Relaxed structures: I4/mmm SnF4(001) on Pa-3 MgSe2(100)

5 cells of SnF4(001) on 2 of MgSe2(100), with [2-10] along [011]; the film is strained by +0.2% and +0.2% in the plane and +0.2% along its normal. The learned potential PET-MAD placed the film on the substrate, for up to three pairs of terminations. DFT then relaxed up to 6 Å on each side of the interface, with the rest of the substrate held and the rest of the film rigid, and the same atoms of each slab alone.

The interface (100 F, 24 Mg, 48 Se and 25 Sn atoms), relaxed in r2SCAN+rVV10:
197
Lattice="6.4411 6.4411 0 -6.4411 6.4411 0 0 0 51.2" pbc="T T F"
Se -0.71 0.814 6.578
Se -2.513 4.031 6.574
Se 3.928 4.031 6.574
Se -0.71 7.255 6.578
Mg -0.119 3.251 7.505
Mg -3.104 6.468 7.504
Mg 3.337 6.468 7.504
Mg -0.119 9.692 7.505
Se 2.534 2.607 7.895
Se -5.755 5.831 7.898
Se 0.686 5.831 7.898
Se 2.534 9.049 7.895
Se -0.709 2.509 9.929
Se -2.512 5.727 9.93
Se 3.929 5.727 9.93
Se -0.709 8.95 9.929
Mg 3.185 3.2 10.521
Mg -6.407 6.424 10.524
Mg 0.034 6.424 10.524
Mg 3.185 9.642 10.521
Se 0.686 3.907 11.249
Se -3.907 7.127 11.249
Se 2.534 7.127 11.249
Se 0.686 10.348 11.249
Se -0.686 0.686 13.097
Se -2.534 3.907 13.097
Se 3.907 3.907 13.097
Se -0.686 7.127 13.097
Mg 0 3.22 13.784
Mg -3.22 6.441 13.784
Mg 3.22 6.441 13.784
Mg 0 9.662 13.784
Se 2.534 2.534 14.47
Se -5.755 5.755 14.47
Se 0.686 5.755 14.47
Se 2.534 8.976 14.47
Se -0.686 2.534 16.318
Se -2.534 5.755 16.318
Se 3.907 5.755 16.318
Se -0.686 8.976 16.318
Mg 0 0 17.004
Mg -3.22 3.22 17.004
Mg 3.22 3.22 17.004
Mg 0 6.441 17.004
Se 0.686 3.907 17.69
Se -3.907 7.127 17.69
Se 2.534 7.127 17.69
Se 0.686 10.348 17.69
Se -0.667 0.7 19.54
Se -2.527 3.902 19.578
Se -0.705 7.094 19.558
Se -2.532 10.282 19.572
Mg 0.002 3.223 20.242
Mg -3.253 6.425 20.247
Mg 3.209 6.416 20.184
Mg 0.044 9.625 20.243
Se 0.664 5.729 20.942
Se -3.914 8.95 20.99
Se 2.59 8.936 20.962
Se 0.675 12.204 20.955
Se 3.89 5.63 22.602
Se -0.561 8.896 22.748
Se -2.459 5.708 22.808
Se -0.66 2.508 22.944
Mg 6.237 6.377 23.461
Mg -2.915 9.622 23.519
Mg 0.065 6.485 23.63
Mg 3.166 9.605 23.613
Se 0.707 10.494 23.95
Se 2.618 6.935 24.084
Se 0.878 3.859 24.162
Se -3.846 6.808 24.375
F 5.464 6.744 25.252
F -2.225 9.673 25.343
F -2.885 3.937 25.361
F -0.516 6.09 25.461
F 1.156 8.248 25.57
Sn 0.215 4.504 26.712
Sn -3.528 5.513 26.701
F -0.436 2.405 26.795
F 2.261 3.764 26.939
F -5.568 6.308 26.94
F -2.865 7.663 27.058
F 3.517 7.691 27.132
F 4.75 5.048 27.183
Sn 5.443 6.972 27.2
F -1.679 4.923 27.295
F 1.21 6.255 27.296
Sn -2.343 9.545 27.318
F 1.958 10.165 27.258
Sn 1.523 8.228 27.433
F -0.442 8.895 27.392
F 0.335 4.231 28.603
F -3.662 5.721 28.602
F 5.464 6.996 29.082
F 1.569 1.788 29.151
F -2.337 3.045 29.153
F 2.918 5.683 29.153
F -0.967 6.945 29.151
F -2.388 9.579 29.204
F 0.222 10.814 29.155
F 1.586 8.219 29.309
Sn 1.566 1.793 31.038
F -0.366 2.436 31.038
Sn -2.298 3.082 31.038
F 2.211 3.725 31.038
F -1.653 5.013 31.038
F 4.787 5.013 31.038
Sn 2.855 5.658 31.038
F -5.518 6.301 31.038
F 0.922 6.301 31.038
Sn -1.01 6.946 31.038
F -2.942 7.589 31.038
F 3.5 7.59 31.038
F -0.365 8.878 31.038
F 2.211 10.165 31.038
Sn 0.278 10.811 31.038
F 1.568 1.791 32.938
F -2.297 3.079 32.938
F 0.279 4.369 32.949
F -3.586 5.657 32.949
F 2.856 5.656 32.938
F -1.009 6.944 32.938
F 5.432 6.945 32.949
F 1.567 8.234 32.949
F -2.297 9.522 32.949
F 0.279 10.809 32.938
F -0.365 2.437 34.849
F 2.211 3.724 34.849
Sn 0.278 4.37 34.849
F -1.654 5.013 34.849
F 4.788 5.013 34.849
Sn -3.587 5.658 34.849
F -5.519 6.301 34.849
F 0.923 6.301 34.849
Sn 5.431 6.946 34.849
F -2.942 7.59 34.849
F 3.499 7.589 34.849
Sn 1.566 8.234 34.849
F -0.366 8.877 34.849
Sn -2.298 9.523 34.849
F 2.211 10.166 34.849
F 0.279 4.367 36.749
F -3.585 5.656 36.749
F 5.432 6.944 36.749
F 1.567 8.232 36.749
F -2.297 9.52 36.749
F 1.567 1.793 36.761
F -2.298 3.081 36.761
F 2.855 5.657 36.761
F -1.009 6.945 36.761
F 0.279 10.81 36.761
Sn 1.566 1.793 38.661
F -0.366 2.436 38.661
Sn -2.298 3.082 38.661
F 2.211 3.725 38.66
F -1.653 5.013 38.66
F 4.787 5.013 38.661
Sn 2.855 5.658 38.661
F -5.518 6.301 38.66
F 0.922 6.301 38.661
Sn -1.01 6.946 38.661
F -2.942 7.589 38.661
F 3.5 7.59 38.66
F -0.365 8.878 38.66
F 2.211 10.165 38.661
Sn 0.278 10.811 38.661
F 1.566 1.793 40.551
F -2.298 3.081 40.551
F 2.855 5.658 40.551
F -1.01 6.946 40.551
F 0.278 10.81 40.551
F 0.276 4.37 40.687
F -3.588 5.658 40.687
F 5.429 6.947 40.687
F 1.565 8.235 40.687
F -2.3 9.523 40.687
F -0.364 2.434 42.591
F 2.209 3.723 42.59
Sn 0.277 4.367 42.577
F -1.656 5.011 42.59
F 4.789 5.01 42.591
Sn -3.588 5.655 42.577
F -5.52 6.299 42.59
F 0.924 6.299 42.591
Sn 5.43 6.943 42.577
F -2.941 7.587 42.591
F 3.497 7.588 42.59
Sn 1.565 8.231 42.577
F -0.368 8.876 42.59
Sn -2.3 9.519 42.577
F 2.212 10.163 42.591
F 0.27 4.37 44.454
F -3.595 5.658 44.454
F 5.423 6.946 44.454
F 1.558 8.235 44.454
F -2.306 9.523 44.454

The strained slab of I4/mmm SnF4(001) alone (100 F and 25 Sn atoms), relaxed in r2SCAN+rVV10:
125
Lattice="6.4411 6.4411 0 -6.4411 6.4411 0 0 0 33.6" pbc="T T F"
F 0.27 4.264 7.242
F -3.594 5.552 7.243
F 5.423 6.839 7.243
F 1.557 8.13 7.243
F -2.307 9.416 7.243
F -0.373 2.331 9.095
F 2.203 3.619 9.095
Sn 0.27 4.263 9.114
F -1.662 4.908 9.094
F 4.779 4.907 9.094
Sn -3.594 5.551 9.114
F -5.526 6.196 9.095
F 0.915 6.195 9.095
Sn 5.423 6.839 9.114
F -2.95 7.484 9.094
F 3.491 7.484 9.095
Sn 1.558 8.128 9.114
F -0.374 8.773 9.095
Sn -2.306 9.416 9.114
F 2.203 10.06 9.094
F 0.271 4.263 11.002
F -3.594 5.552 11.002
F 5.424 6.838 11.002
F 1.558 8.128 11.003
F -2.305 9.415 11.002
F 1.561 1.687 11.1
F -2.305 2.975 11.1
F 2.849 5.553 11.1
F -1.016 6.839 11.1
F 0.273 10.704 11.1
Sn 1.56 1.689 12.989
F -0.372 2.331 12.989
Sn -2.304 2.977 12.989
F 2.205 3.62 12.989
F -1.659 4.908 12.989
F 4.781 4.908 12.989
Sn 2.849 5.553 12.989
F -5.524 6.197 12.989
F 0.916 6.196 12.989
Sn -1.016 6.841 12.989
F -2.948 7.484 12.989
F 3.494 7.485 12.989
F -0.371 8.773 12.989
F 2.205 10.061 12.989
Sn 0.272 10.706 12.989
F 1.562 1.686 14.889
F -2.303 2.974 14.889
F 0.273 4.264 14.9
F -3.592 5.552 14.9
F 2.85 5.551 14.889
F -1.015 6.839 14.889
F 5.426 6.841 14.9
F 1.561 8.129 14.9
F -2.304 9.417 14.9
F 0.273 10.704 14.889
F -0.371 2.332 16.8
F 2.205 3.619 16.8
Sn 0.272 4.265 16.801
F -1.66 4.908 16.8
F 4.782 4.908 16.8
Sn -3.592 5.553 16.801
F -5.525 6.196 16.8
F 0.917 6.197 16.8
Sn 5.425 6.841 16.801
F -2.948 7.485 16.8
F 3.493 7.484 16.8
Sn 1.56 8.13 16.801
F -0.372 8.772 16.8
Sn -2.304 9.418 16.801
F 2.205 10.061 16.8
F 1.561 1.688 18.712
F -2.304 2.976 18.712
F 0.273 4.263 18.7
F -3.591 5.551 18.7
F 2.849 5.552 18.712
F -1.015 6.841 18.712
F 5.426 6.839 18.7
F 1.562 8.127 18.7
F -2.303 9.416 18.7
F 0.273 10.705 18.712
Sn 1.56 1.689 20.612
F -0.372 2.331 20.612
Sn -2.304 2.977 20.612
F 2.205 3.62 20.611
F -1.659 4.908 20.611
F 4.781 4.908 20.612
Sn 2.849 5.553 20.612
F -5.524 6.197 20.611
F 0.916 6.196 20.612
Sn -1.016 6.841 20.612
F -2.948 7.484 20.612
F 3.494 7.485 20.611
F -0.371 8.773 20.611
F 2.205 10.061 20.612
Sn 0.272 10.706 20.612
F 1.56 1.688 22.502
F -2.304 2.976 22.502
F 2.849 5.553 22.502
F -1.016 6.841 22.502
F 0.272 10.706 22.502
F 0.27 4.265 22.638
F -3.594 5.553 22.638
F 5.423 6.842 22.638
F 1.559 8.13 22.638
F -2.306 9.418 22.638
F -0.37 2.329 24.542
F 2.203 3.618 24.542
Sn 0.271 4.262 24.528
F -1.662 4.906 24.542
F 4.783 4.906 24.542
Sn -3.594 5.55 24.528
F -5.526 6.195 24.542
F 0.918 6.194 24.542
Sn 5.424 6.838 24.528
F -2.946 7.482 24.542
F 3.491 7.483 24.542
Sn 1.559 8.126 24.528
F -0.374 8.771 24.542
Sn -2.305 9.415 24.528
F 2.206 10.059 24.542
F 0.264 4.265 26.405
F -3.601 5.553 26.405
F 5.417 6.842 26.405
F 1.552 8.13 26.405
F -2.312 9.418 26.405
